Relaxed structures: Pm-3m BaMoO3(111) on I4/mcm Nb5Si3(101)

4 cells of BaMoO3(111) on 2 of Nb5Si3(101), with [1-21] along [010]; the film is strained by +1.6% and −1.5% in the plane and +0.1% along its normal. The learned potential PET-MAD placed the film on the substrate, for up to three pairs of terminations. DFT then relaxed up to 6 Å on each side of the interface, with the rest of the substrate held and the rest of the film rigid, and the same atoms of each slab alone.

The interface (20 Ba, 20 Mo, 60 Nb, 60 O and 36 Si atoms), relaxed in r2SCAN+rVV10:
196
Lattice="-6.6819 7.4813 0 -8.3765 -7.4813 0 0 0 38.4" pbc="T T F"
Nb -12.903 -1.761 7.066
Nb -5.374 -1.76 7.066
Nb -8.789 -4.218 7.695
Nb -7.942 3.263 7.695
Si -11.963 0.523 7.863
Si -4.433 0.523 7.863
Si -11.231 -3.418 7.987
Si -10.384 4.063 7.987
Nb -7.856 -6.94 8.068
Nb -7.009 0.542 8.068
Nb -9.929 -1.125 8.208
Nb -2.4 -1.125 8.208
Nb -6.126 -4.466 8.471
Nb -5.278 3.015 8.471
Si -7.498 -2.144 8.577
Si -6.651 5.337 8.577
Nb -9.862 1.666 9.026
Nb -2.333 1.666 9.026
Nb -12.605 -1.634 9.656
Nb -5.076 -1.634 9.656
Si -8.31 -5.269 10.083
Si -7.463 2.213 10.083
Nb -9.713 -2.986 10.294
Nb -8.866 4.495 10.294
Nb -7.888 -0.328 10.405
Nb -7.041 7.154 10.405
Si -11.226 3.39 10.473
Si -3.697 3.39 10.473
Nb -12.615 1.135 10.626
Nb -5.086 1.135 10.626
Si -10.511 -0.469 10.848
Si -2.982 -0.469 10.848
Nb -6.96 -3.286 11.237
Nb -6.113 4.195 11.237
Nb -9.688 1.837 11.944
Nb -2.159 1.837 11.944
Si -13.659 -0.963 12.308
Si -6.13 -0.963 12.308
Nb -11.563 -2.576 12.554
Nb -4.034 -2.576 12.554
Si -5.411 -4.833 12.694
Nb -8.752 -1.092 12.694
Nb -1.223 -1.092 12.694
Si -4.564 2.649 12.694
Nb -7.808 -5.947 12.834
Nb -6.96 1.534 12.834
Si -9.175 -3.683 13.08
Si -8.328 3.798 13.08
Nb -11.563 0.176 13.478
Nb -4.034 0.176 13.478
Nb -6.788 -3.117 14.166
Nb -5.941 4.364 14.166
Si -9.175 0.742 14.564
Si -1.646 0.742 14.564
Nb -10.535 3.016 14.804
Nb -3.014 3.018 14.818
Si -12.944 1.873 14.931
Si -5.413 1.887 14.949
Nb -9.615 -1.869 14.984
Nb -2.08 -1.851 14.97
Nb -14.307 -0.362 15.077
Nb -6.795 -0.365 15.094
Si -12.222 -1.989 15.38
Si -4.681 -1.977 15.361
Nb -8.652 -4.775 15.714
Nb -7.79 2.703 15.707
Nb -11.395 0.332 16.431
Nb -3.866 0.351 16.403
Si -6.991 5.03 16.843
Si -7.849 -2.461 16.854
Nb -5.708 -4.065 16.954
Nb -4.873 3.384 17.062
Si -7.087 -6.309 17.21
Si -6.241 1.131 17.247
Nb -10.48 -2.68 17.305
Nb -2.933 -2.592 17.306
Nb -8.681 0.038 17.303
Nb -1.117 0.061 17.27
Si -10.099 2.313 17.629
Si -2.575 2.249 17.661
Nb -13.255 -1.279 18.012
Nb -5.734 -1.311 18.032
Nb -7.739 2.881 18.519
Nb -8.57 -4.62 18.574
Si -10.818 -0.714 18.942
Si -3.319 -0.621 18.958
Si -7.956 -6.961 19.439
Si -6.384 -3.477 19.379
Si -7.261 0.472 19.429
Nb -12.232 1.569 19.431
Si -5.549 4.116 19.485
Nb -7.625 5.809 19.637
Nb -8.496 -1.914 19.715
Nb -4.789 1.554 19.686
Nb -10.442 3.982 19.731
Nb -11.232 -3.668 19.847
Mo -1.921 1.141 20.139
Mo -6.196 -1.432 20.719
Mo -12.787 -0.709 20.677
Mo -7.961 3.662 20.908
O -8.921 -2.008 21.724
O -11.902 1.993 21.706
O -10.876 -3.699 21.843
O -4.811 1.571 21.764
O -9.87 3.683 21.837
Ba -9.376 0.742 21.939
O -7.698 5.569 21.916
O -1.564 0.777 22.025
Ba -7.906 -4.75 22.075
O -5.753 -2.834 22.228
O -11.447 -1.138 22.189
O -13.996 -0.265 22.218
Ba -3.591 -1.048 22.253
O -6.574 -0.227 22.313
O -7.194 2.544 22.408
Ba -5.083 4.338 22.447
Mo -4.766 -4.227 23.116
Mo -10.228 -2.317 23.141
Mo -6.04 1.297 23.277
Mo -7.187 7.007 23.25
O -9.065 -3.608 24.297
O -10.305 1.976 24.277
Ba -2.751 2.032 24.289
O -8.442 -6.413 24.416
O -6.334 -4.577 24.36
O -4.207 -2.713 24.447
Ba -6.989 -1.78 24.39
O -9.677 -0.796 24.36
O -2.129 -0.784 24.444
Ba -12.398 0.147 24.363
O -4.829 0.13 24.408
Ba -8.279 3.87 24.419
O -11.747 -2.697 24.466
O -7.564 1.016 24.52
O -5.453 2.846 24.505
O -6.165 5.714 24.472
Mo -7.951 -4.868 25.562
Mo -3.753 -1.117 25.611
Mo -9.202 0.736 25.564
Mo -5.004 4.471 25.643
O -6.842 -6.106 26.729
O -9.562 -5.169 26.729
Ba -4.748 -4.236 26.73
O -7.467 -3.304 26.731
Ba -10.183 -2.366 26.73
O -2.654 -2.365 26.729
O -12.902 -1.433 26.731
O -5.374 -1.428 26.729
O -8.089 -0.495 26.729
Ba -0.56 -0.496 26.73
O -10.809 0.442 26.729
O -3.279 0.437 26.731
Ba -5.995 1.375 26.73
O -8.714 2.307 26.731
O -3.901 3.246 26.729
O -6.621 4.183 26.729
Mo -6.976 -1.743 27.859
Mo -12.411 0.127 27.859
Mo -2.788 1.998 27.859
Mo -8.223 3.868 27.859
O -10.675 -3.938 29.021
O -5.883 -2.965 29.03
O -8.567 -2.054 29.019
O -11.318 -1.095 29.03
O -14.002 -0.184 29.019
O -6.487 -0.197 29.021
O -1.694 0.775 29.03
O -11.921 1.673 29.021
O -4.378 1.686 29.019
O -7.129 2.646 29.03
O -9.813 3.557 29.019
O -7.733 5.414 29.021
Ba -7.956 -4.861 29.123
Ba -3.767 -1.121 29.123
Ba -9.203 0.75 29.123
Ba -5.014 4.49 29.123
Mo -10.176 -2.375 30.362
Mo -5.987 1.366 30.362
Mo -11.423 3.236 30.362
Mo -7.234 6.977 30.362
O -8.44 -6.493 31.229
O -6.28 -4.561 31.23
O -9.125 -3.547 31.243
O -4.252 -2.752 31.229
O -11.715 -2.69 31.23
O -9.687 -0.882 31.229
O -2.092 -0.82 31.23
O -4.937 0.193 31.243
O -7.527 1.05 31.23
O -10.372 2.064 31.243
O -5.498 2.859 31.229
O -6.184 5.804 31.243
Ba -6.95 -1.771 31.382
Ba -12.385 0.099 31.382
Ba -2.762 1.97 31.382
Ba -8.197 3.84 31.382

The strained slab of Pm-3m BaMoO3(111) alone (20 Ba, 20 Mo and 60 O atoms), relaxed in r2SCAN+rVV10:
100
Lattice="-6.6819 7.4813 0 -8.3765 -7.4813 0 0 0 24" pbc="T T F"
Mo -6.951 -1.775 6.965
Mo -12.386 0.095 6.965
Mo -2.763 1.966 6.965
Mo -8.198 3.836 6.965
O -5.788 -3.077 7.546
O -11.223 -1.207 7.546
O -1.6 0.664 7.547
O -7.035 2.534 7.546
O -10.649 -3.871 7.601
O -8.64 -2.076 7.601
O -14.076 -0.205 7.6
O -6.461 -0.131 7.601
O -11.896 1.74 7.601
O -4.452 1.665 7.6
O -9.887 3.535 7.601
O -7.708 5.481 7.601
Ba -7.94 -4.882 7.848
Ba -3.752 -1.142 7.848
Ba -9.187 0.729 7.848
Ba -4.999 4.469 7.849
Mo -10.182 -2.372 8.847
Mo -5.994 1.369 8.847
Mo -11.429 3.239 8.847
Mo -7.241 6.98 8.847
O -8.456 -6.388 10.026
O -6.386 -4.54 10.026
O -9.062 -3.625 10.025
O -11.821 -2.67 10.026
O -4.267 -2.647 10.026
O -9.702 -0.777 10.026
O -2.198 -0.799 10.026
O -4.874 0.115 10.025
O -7.633 1.071 10.026
O -10.309 1.986 10.025
O -5.514 2.964 10.026
O -6.121 5.726 10.025
Ba -6.997 -1.724 10.172
Ba -12.432 0.146 10.172
Ba -2.808 2.017 10.172
Ba -8.243 3.887 10.172
Mo -7.969 -4.85 11.25
Mo -3.781 -1.109 11.25
Mo -9.216 0.761 11.25
Mo -5.028 4.502 11.25
O -6.858 -6.091 12.396
O -9.578 -5.155 12.396
Ba -4.764 -4.222 12.397
O -7.483 -3.289 12.398
Ba -10.199 -2.352 12.397
O -2.67 -2.351 12.396
O -12.918 -1.419 12.398
O -5.39 -1.414 12.396
O -8.105 -0.48 12.396
Ba -0.576 -0.481 12.397
O -10.825 0.456 12.396
O -3.295 0.451 12.398
Ba -6.011 1.389 12.397
O -8.73 2.321 12.398
O -3.917 3.26 12.396
O -6.636 4.197 12.396
Mo -6.992 -1.729 13.526
Mo -12.427 0.141 13.526
Mo -2.804 2.012 13.526
Mo -8.239 3.882 13.526
O -10.691 -3.923 14.688
O -5.899 -2.951 14.697
O -8.582 -2.04 14.686
O -11.334 -1.081 14.697
O -14.018 -0.17 14.686
O -6.502 -0.183 14.688
O -1.71 0.79 14.697
O -11.937 1.688 14.688
O -4.394 1.701 14.686
O -7.145 2.66 14.697
O -9.829 3.571 14.686
O -7.749 5.428 14.688
Ba -7.972 -4.847 14.79
Ba -3.783 -1.106 14.79
Ba -9.218 0.764 14.79
Ba -5.03 4.505 14.79
Mo -4.757 -4.231 16.029
Mo -10.192 -2.361 16.029
Mo -0.568 -0.49 16.029
Mo -6.003 1.38 16.029
O -8.456 -6.478 16.896
O -6.296 -4.546 16.897
O -9.141 -3.533 16.91
O -11.731 -2.676 16.897
O -4.267 -2.738 16.896
O -9.702 -0.867 16.896
O -2.108 -0.806 16.897
O -4.953 0.208 16.91
O -7.543 1.065 16.897
O -10.388 2.078 16.91
O -5.514 2.873 16.896
O -6.2 5.819 16.91
Ba -6.966 -1.757 17.049
Ba -12.401 0.114 17.049
Ba -2.778 1.984 17.049
Ba -8.213 3.854 17.049

The interface (20 Ba, 20 Mo, 60 Nb, 60 O and 36 Si atoms), relaxed in r2SCAN+rVV10:
196
Lattice="-6.6819 7.4813 0 -8.3765 -7.4813 0 0 0 38.4" pbc="T T F"
Nb -8.863 -4.212 7.189
Nb -8.016 3.269 7.189
Nb -7.892 -6.87 7.543
Si -11.984 0.47 7.541
Si -4.454 0.47 7.541
Nb -7.045 0.611 7.543
Si -11.301 -3.387 7.561
Si -10.453 4.094 7.561
Nb -9.896 -1.178 7.739
Nb -2.367 -1.179 7.739
Nb -6.178 -4.548 7.965
Si -7.466 -2.195 8.031
Nb -5.33 2.934 7.965
Si -6.619 5.286 8.031
Nb -9.855 1.66 8.511
Nb -2.326 1.661 8.511
Nb -12.61 -1.642 9.065
Nb -5.081 -1.642 9.065
Si -8.32 -5.271 9.569
Si -7.473 2.21 9.569
Nb -9.707 -3 9.794
Nb -7.892 -0.336 9.841
Nb -8.86 4.481 9.794
Nb -7.045 7.146 9.841
Si -11.229 3.393 9.946
Si -3.7 3.393 9.946
Nb -12.639 1.122 10.123
Nb -5.11 1.122 10.123
Si -10.54 -0.496 10.332
Si -3.011 -0.496 10.332
Nb -6.949 -3.285 10.7
Nb -6.101 4.196 10.7
Nb -9.695 1.825 11.418
Nb -2.166 1.825 11.418
Si -13.666 -0.968 11.766
Si -6.137 -0.968 11.766
Nb -11.572 -2.571 12.037
Nb -4.043 -2.57 12.037
Si -5.411 -4.833 12.167
Nb -8.752 -1.092 12.167
Nb -1.223 -1.092 12.167
Si -4.564 2.649 12.167
Nb -7.808 -5.947 12.307
Nb -6.96 1.534 12.307
Si -9.175 -3.683 12.553
Si -8.328 3.798 12.553
Nb -11.563 0.176 12.95
Nb -4.034 0.176 12.95
Nb -6.788 -3.117 13.639
Nb -5.941 4.364 13.639
Si -9.175 0.742 14.037
Si -1.646 0.742 14.037
Nb -10.543 3.006 14.283
Nb -3.014 3.006 14.283
Si -6.265 -5.585 14.42
Nb -9.592 -1.853 14.432
Si -5.427 1.873 14.404
Nb -2.121 -1.864 14.458
Nb -14.329 -0.367 14.537
Nb -6.785 -0.388 14.573
Si -12.193 -1.96 14.779
Si -4.704 -2.01 14.907
Nb -8.666 -4.755 15.197
Nb -7.827 2.705 15.183
Nb -3.888 0.331 15.898
Nb -11.388 0.369 15.886
Si -7.798 -2.436 16.309
Si -7.051 5.002 16.28
Nb -4.887 3.418 16.436
Nb -5.736 -4.086 16.544
Si -7.148 -6.343 16.633
Nb -10.462 -2.59 16.736
Si -6.301 1.123 16.661
Nb -1.155 0.031 16.833
Nb -8.668 0.055 16.801
Nb -2.976 -2.649 16.87
Si -2.518 2.306 17.064
Si -10.074 2.275 17.187
Nb -13.285 -1.306 17.315
Nb -5.723 -1.291 17.658
Nb -8.52 -4.63 18.066
Nb -7.658 2.881 18.067
Si -3.297 -0.78 18.608
Si -10.963 -0.669 18.579
Nb -4.687 1.645 18.619
Nb -12.307 1.56 18.674
Nb -8.605 -1.724 18.913
Nb -7.538 5.705 18.921
Si -7.953 -7.056 19
Si -5.459 4.108 19.016
Nb -11.22 -3.383 19.056
Si -6.495 -3.386 19.135
Si -7.081 0.426 19.073
Nb -10.678 3.658 19.481
Mo -13.067 -1.272 20.008
Nb -1.952 1.185 19.952
Nb -9.488 1.134 20.08
Mo -6.713 2.488 20.513
Mo -8.67 -3.73 20.603
Mo -4.549 0.189 20.672
O -4.33 -3.867 21.548
O -9.318 -5.338 21.718
O -10.232 0.304 21.763
O -2.828 0.438 21.816
O -9.765 -2.44 21.942
O -12.361 -1.394 21.852
O -8.263 2.151 21.898
O -5.008 -1.413 21.979
Ba -13.016 1.419 21.991
O -6.287 3.986 21.975
Ba -8.785 5.12 21.999
O -7.056 -3.426 22.091
Ba -7.572 -0.705 22.101
O -5.546 1.303 22.107
Ba -3.6 3.321 22.091
O -6.837 7.037 22.115
Mo -5.384 -2.994 22.978
Mo -10.776 -1.184 22.997
Mo -1.222 0.701 23.075
Mo -6.719 2.526 23.199
Ba -9.895 1.933 24.116
Ba -5.661 5.722 24.143
O -5.81 -4.604 24.223
Ba -8.625 -3.668 24.241
O -3.795 -2.726 24.191
O -11.936 0.096 24.2
O -2.361 1.969 24.247
O -8.005 -6.395 24.264
O -11.349 -2.701 24.278
O -6.502 -1.822 24.324
O -9.233 -0.867 24.266
O -1.742 -0.837 24.299
Ba -4.418 0.061 24.255
O -7.173 0.981 24.342
O -5.105 2.898 24.329
O -7.813 3.796 24.283
Mo -13.065 1.34 25.435
Mo -7.652 -0.55 25.471
Mo -3.458 3.203 25.463
Mo -8.904 5.053 25.453
O -7.509 -4.915 26.581
O -10.231 -3.981 26.583
Ba -5.416 -3.045 26.582
O -8.131 -2.112 26.581
Ba -10.851 -1.174 26.582
O -3.321 -1.174 26.581
O -13.566 -0.241 26.581
O -6.042 -0.24 26.583
O -8.756 0.696 26.581
Ba -1.228 0.696 26.582
O -11.477 1.63 26.583
O -3.943 1.629 26.581
Ba -6.663 2.566 26.582
O -9.378 3.499 26.581
O -4.568 4.437 26.581
O -7.289 5.371 26.583
Mo -8.625 -3.669 27.712
Mo -4.436 0.072 27.712
Mo -9.871 1.942 27.712
Mo -5.683 5.683 27.712
O -9.113 -5.214 28.872
O -7.033 -3.356 28.874
O -9.716 -2.444 28.882
O -12.468 -1.486 28.874
O -4.924 -1.473 28.872
O -10.359 0.397 28.872
O -2.845 0.385 28.874
O -5.528 1.296 28.882
O -8.28 2.255 28.874
O -10.963 3.167 28.882
O -6.171 4.138 28.872
O -6.774 6.907 28.882
Ba -7.645 -0.55 28.976
Ba -13.08 1.32 28.976
Ba -3.457 3.19 28.976
Ba -8.892 5.061 28.976
Mo -5.424 -3.036 30.215
Mo -10.859 -1.166 30.215
Mo -1.236 0.705 30.215
Mo -6.671 2.575 30.215
O -8.074 -6.459 31.081
O -5.911 -4.53 31.083
O -11.346 -2.66 31.083
O -3.885 -2.718 31.081
O -6.471 -1.86 31.095
O -9.32 -0.848 31.081
O -1.722 -0.789 31.083
O -11.906 0.01 31.095
O -7.157 1.081 31.083
O -2.283 1.88 31.095
O -5.132 2.893 31.081
O -7.718 3.751 31.095
Ba -8.649 -3.64 31.235
Ba -4.461 0.101 31.235
Ba -9.896 1.971 31.235
Ba -5.708 5.712 31.235

The interface (20 Ba, 20 Mo, 60 Nb, 60 O and 36 Si atoms), relaxed in r2SCAN+rVV10:
196
Lattice="-6.6819 7.4813 0 -8.3765 -7.4813 0 0 0 38.4" pbc="T T F"
Si -12.038 0.531 7.186
Si -4.508 0.531 7.186
Nb -7.931 -7.036 7.287
Si -11.309 -3.411 7.323
Nb -7.084 0.446 7.287
Si -10.461 4.07 7.323
Nb -9.963 -1.095 7.396
Nb -2.434 -1.095 7.396
Nb -6.206 -4.518 7.651
Si -7.546 -2.217 7.736
Nb -5.359 2.963 7.651
Si -6.698 5.264 7.736
Nb -9.836 1.606 8.158
Nb -2.307 1.606 8.158
Nb -12.657 -1.606 8.71
Nb -5.128 -1.606 8.71
Si -8.337 -5.254 9.234
Si -7.489 2.227 9.234
Nb -9.682 -2.969 9.444
Nb -8.834 4.512 9.444
Nb -7.888 -0.328 9.537
Nb -7.041 7.154 9.537
Si -11.226 3.407 9.588
Si -3.696 3.407 9.588
Nb -12.629 1.15 9.787
Nb -5.1 1.15 9.787
Si -10.556 -0.494 9.98
Si -3.027 -0.494 9.98
Nb -6.951 -3.283 10.347
Nb -6.103 4.198 10.347
Nb -9.698 1.827 11.053
Nb -2.169 1.827 11.053
Si -13.658 -0.967 11.437
Si -6.129 -0.967 11.437
Nb -11.564 -2.571 11.684
Nb -4.035 -2.57 11.684
Si -5.407 -4.823 11.845
Nb -8.745 -1.09 11.811
Si -4.56 2.658 11.845
Nb -7.898 6.391 11.811
Nb -7.811 -5.948 11.977
Nb -6.964 1.534 11.977
Si -9.175 -3.683 12.205
Si -8.328 3.798 12.205
Nb -11.563 0.176 12.603
Nb -4.034 0.176 12.603
Nb -6.788 -3.117 13.291
Nb -5.941 4.364 13.291
Si -9.175 0.742 13.689
Si -1.646 0.742 13.689
Nb -10.543 3.006 13.935
Nb -3.014 3.006 13.935
Si -6.258 -5.589 14.075
Nb -9.599 -1.849 14.075
Nb -2.07 -1.849 14.075
Si -5.411 1.892 14.075
Nb -14.317 -0.364 14.215
Nb -6.788 -0.364 14.215
Si -12.217 -1.989 14.472
Si -4.692 -1.978 14.487
Nb -8.647 -4.776 14.832
Nb -7.814 2.708 14.845
Nb -11.384 0.324 15.527
Nb -3.872 0.319 15.602
Si -7.816 -2.445 15.872
Si -7.005 5.017 15.948
Nb -5.738 -4.075 16.191
Nb -4.887 3.418 16.167
Si -7.115 -6.352 16.313
Si -6.28 1.156 16.333
Nb -10.455 -2.576 16.385
Nb -2.951 -2.636 16.39
Nb -8.669 0.049 16.432
Nb -1.111 0.042 16.462
Si -2.465 2.344 16.581
Si -10.062 2.291 16.748
Nb -13.247 -1.333 17.112
Nb -5.763 -1.325 17.119
Nb -8.464 -4.636 17.735
Nb -7.705 2.885 17.759
Si -3.401 -0.884 18.278
Si -10.835 -0.767 18.252
Nb -12.243 1.383 18.358
Nb -4.748 1.517 18.443
Nb -11.304 -3.418 18.615
Nb -8.373 -1.793 18.579
Si -7.988 -7.066 18.697
Si -7.154 0.508 18.654
Nb -7.63 5.652 18.716
Nb -10.507 3.998 18.798
Si -5.569 3.985 18.767
Si -6.393 -3.519 18.923
Nb -2.044 1.222 18.894
Nb -9.541 1.174 19.449
Nb -13.405 -1.345 20.083
Nb -5.382 -0.762 20.08
Mo -6.666 -5.896 20.667
Mo -2.73 -2.17 20.7
Mo -3.863 3.276 20.682
Mo -8.027 -0.596 20.81
O -9.303 1.09 21.509
O -3.916 -0.86 21.727
Ba -7.054 2.787 21.716
O -13.891 -0.136 21.821
O -4.956 4.777 21.818
O -6.373 -0.066 21.92
O -7.958 -4.75 22.03
O -10.638 -3.85 22.04
Ba -1.573 0.845 22.017
O -11.895 1.803 22.037
O -9.807 3.742 22.005
O -8.558 -1.985 22.08
Ba -11.088 -0.996 22.054
O -4.351 1.822 22.086
O -7.694 5.518 22.078
Ba -5.845 -3.026 22.173
Mo -10.263 2.166 23.04
Mo -9.065 -3.563 23.082
Mo -4.83 0.311 23.129
Mo -6.112 5.841 23.088
O -8.625 2.387 24.198
Ba -6.782 -6.024 24.261
O -9.53 -5.092 24.3
O -4.675 -4.145 24.341
O -7.449 -3.22 24.33
O -10.144 -2.283 24.312
Ba -2.599 -2.278 24.278
O -12.852 -1.314 24.264
O -5.315 -1.321 24.289
Ba -8.024 -0.398 24.303
O -0.497 -0.38 24.291
O -10.702 0.539 24.256
O -3.216 0.516 24.279
O -5.944 1.463 24.307
Ba -3.864 3.383 24.263
O -6.543 4.27 24.265
Mo -7.055 2.72 25.437
Mo -5.819 -2.881 25.496
Mo -11.246 -1.007 25.468
Mo -1.625 0.851 25.478
O -8.404 -6.313 26.606
O -6.305 -4.444 26.604
Ba -9.024 -3.507 26.605
O -11.74 -2.574 26.604
O -4.216 -2.572 26.606
O -6.929 -1.636 26.604
O -9.651 -0.702 26.606
O -2.116 -0.703 26.604
O -12.364 0.234 26.604
Ba -4.836 0.234 26.605
O -7.551 1.167 26.604
Ba -10.271 2.104 26.605
O -2.741 2.105 26.604
O -5.462 3.039 26.606
O -8.176 3.975 26.604
Ba -6.083 5.845 26.605
Mo -6.798 -6.001 27.735
Mo -2.609 -2.26 27.735
Mo -8.045 -0.39 27.735
Mo -3.856 3.351 27.735
O -7.889 -4.777 28.905
O -10.641 -3.818 28.897
O -8.533 -1.935 28.895
O -3.701 -1.036 28.905
O -13.968 -0.065 28.895
O -6.453 -0.077 28.897
O -9.136 0.834 28.905
O -11.888 1.793 28.897
O -4.345 1.806 28.895
O -9.78 3.676 28.895
O -4.948 4.575 28.905
O -7.7 5.534 28.897
Ba -5.818 -2.882 28.998
Ba -11.253 -1.012 28.998
Ba -1.63 0.858 28.998
Ba -7.065 2.728 28.998
Mo -9.033 -3.498 30.237
Mo -4.844 0.243 30.237
Mo -10.279 2.113 30.237
Mo -6.091 5.854 30.237
O -9.519 -4.992 31.105
O -7.494 -3.18 31.104
O -10.079 -2.322 31.118
O -12.929 -1.31 31.104
O -5.331 -1.251 31.105
O -10.766 0.619 31.105
O -3.305 0.561 31.104
O -5.891 1.418 31.118
O -8.741 2.431 31.104
O -11.326 3.289 31.118
O -6.578 4.36 31.105
O -7.138 7.029 31.118
Ba -6.823 -5.972 31.258
Ba -2.634 -2.231 31.258
Ba -8.069 -0.361 31.258
Ba -3.881 3.38 31.258
